Relaxed structures from a DFT study of the reaction H2* + F* → HF* + H* on Mo(110) precovered with 8.0 O per nm²

They can include metastable forms and reference structures, such as a clean host or a free molecule. Learned potentials proposed many of the starting structures, and made any amorphous part.

A slab (Mo64O9), relaxed in rev-vdW-DF2 with the first 32 atoms held:
73
Lattice="10.9074 0 0 -3.6358 10.2836 0 0 0 22.5" pbc="T T F"
Mo 0 0 6
Mo 2.727 0 6
Mo 5.454 0 6
Mo 8.181 0 6
Mo -0.909 2.571 6
Mo 1.818 2.571 6
Mo 4.545 2.571 6
Mo 7.272 2.571 6
Mo -1.818 5.142 6
Mo 0.909 5.142 6
Mo 3.636 5.142 6
Mo 6.363 5.142 6
Mo -2.727 7.713 6
Mo 0 7.713 6
Mo 2.727 7.713 6
Mo 5.454 7.713 6
Mo 0.909 1.285 8.226
Mo 3.636 1.285 8.226
Mo 6.363 1.285 8.226
Mo 9.089 1.285 8.226
Mo 0 3.856 8.226
Mo 2.727 3.856 8.226
Mo 5.454 3.856 8.226
Mo 8.181 3.856 8.226
Mo -0.909 6.427 8.226
Mo 1.818 6.427 8.226
Mo 4.545 6.427 8.226
Mo 7.272 6.427 8.226
Mo -1.818 8.998 8.226
Mo 0.909 8.998 8.226
Mo 3.636 8.998 8.226
Mo 6.363 8.998 8.226
Mo 4.547 2.578 10.43
Mo 9.953 2.583 10.438
Mo 3.639 5.152 10.442
Mo 2.707 7.731 10.423
Mo 5.44 7.71 10.442
Mo 8.181 7.707 10.449
Mo 2.729 0.006 10.5
Mo 5.467 0 10.47
Mo 10.896 0.002 10.492
Mo 1.802 2.589 10.496
Mo 7.254 2.576 10.46
Mo 6.361 5.145 10.486
Mo 0.894 5.162 10.498
Mo 9.067 5.169 10.493
Mo 0.013 7.717 10.467
Mo 4.535 10.28 10.498
Mo 4.458 6.476 12.571
Mo 3.618 1.273 12.674
Mo 6.208 1.336 12.658
Mo 0.713 1.432 12.705
Mo 9.002 1.377 12.696
Mo 2.743 3.785 12.672
Mo 8.216 3.843 12.665
Mo -0.077 3.851 12.679
Mo 5.389 3.856 12.676
Mo 1.836 6.377 12.681
Mo 7.195 6.507 12.702
Mo -1.799 9.016 12.672
Mo 0.968 8.973 12.728
Mo 3.707 8.976 12.703
Mo 6.427 9.03 12.672
Mo -1.002 6.616 12.792
O 1.303 4.723 13.813
O 5.784 5.496 13.797
O 8.611 5.454 13.837
O -0.413 9.942 13.849
O -3.128 9.998 13.844
O 5.052 10.049 13.828
O 2.267 2.187 13.85
O 0.515 7.318 13.901
O 2.379 9.98 13.855
